Computed properties of AgMg2OH3 (P4/mmm)

AgMg2OH3 was built from LiMg2OH3 (P4/mmm; itself a randomly generated crystal) by replacing Li by Ag.

VASP relaxed the cell in PBEsol, with PBE PAW potentials (H, O, Mg, Ag), a 520 eV cutoff, Gaussian smearing of 0.1 eV. A copy was also relaxed with the machine-learned potential MACE-MPA-0.

Computing times, on virtual CPUs of a shared server
Method | k-points | One run
PBEsol (VASP) | 9×9×9 | not given
r2SCAN (Quantum ESPRESSO) | 9×9×9 | 4.2 min on 8 CPUs
MACE-MPA-0 | n/a | under 1 s on 1 CPU
One run is the wall time to compute the 7-atom cell from scratch, at fixed geometry with those k-points, plus any analysis of its bands, orbitals and charges, which differs between methods.

The cell's proportions changed by 26% as it relaxed. A machine-learned potential finds that this structure, once disturbed, distorts and gains at least 122 meV per atom. The density of states is a broadened average over interpolated bands, and can be 20% or more from the value at the Fermi level itself.

The crystal is tetragonal (P4/mmm). Its primitive cell in fractional coordinates:
a, b, c = 4.024, 4.024, 4.831 Å; α, β, γ = 90°, 90°, 90°
H 0 0 0
H 0.5 0 0.5
H 0 0.5 0.5
Ag 0.5 0.5 0.5
O 0.5 0.5 0
Mg 0 0.5 0
Mg 0.5 0 0

Formation energy (eV/atom): PBEsol gives −0.559, MACE-MPA-0 gives −0.572
Volume per atom (Å³): PBEsol gives 11.18, MACE-MPA-0 gives 11.66
Bulk modulus (GPa): MACE-MPA-0 gives 74
Density of states at E_F (states/eV per atom): PBEsol gives 0.08

It has no band gap in PBEsol.

At 0 K, MACE-MPA-0 finds it unstable, with imaginary vibration at the zone centre (down to 414i cm⁻¹).